Relaxed crystal structures

Ba3Lu2O5Te (P4/mmm), relaxed in r2SCAN:
{"group": "P4/mmm", "cell": {"a": 4.364, "c": 11.771}, "sites": [["Ba", "1a", 0, 0, 0], ["Ba", "2g", 0, 0, 0.3353], ["Lu", "2h", 0.5, 0.5, 0.1756], ["O", "1c", 0.5, 0.5, 0], ["O", "4i", 0, 0.5, 0.197], ["Te", "1d", 0.5, 0.5, 0.5]]}

BaLu2Te4 (Pnma), relaxed in r2SCAN:
{"group": "Pnma", "cell": {"a": 13.663, "b": 4.414, "c": 16.037}, "sites": [["Ba", "4c", 0.2381, 0.25, 0.1699], ["Lu", "4c", 0.0571, 0.25, 0.3898], ["Lu", "4c", 0.0817, 0.25, 0.9035], ["Te", "4c", 0.0899, 0.25, 0.5747], ["Te", "4c", 0.2965, 0.25, 0.8436], ["Te", "4c", 0.3758, 0.25, 0.5282], ["Te", "4c", 0.4714, 0.25, 0.2846]]}

BaSrLuBiO6 (F-43m), relaxed in r2SCAN:
{"group": "F-43m", "cell": {"a": 8.474}, "sites": [["Bi", "4a", 0, 0, 0], ["Lu", "4b", 0.5, 0.5, 0.5], ["Ba", "4c", 0.25, 0.25, 0.25], ["Sr", "4d", 0.75, 0.75, 0.75], ["O", "24f", 0.2454, 0, 0]]}
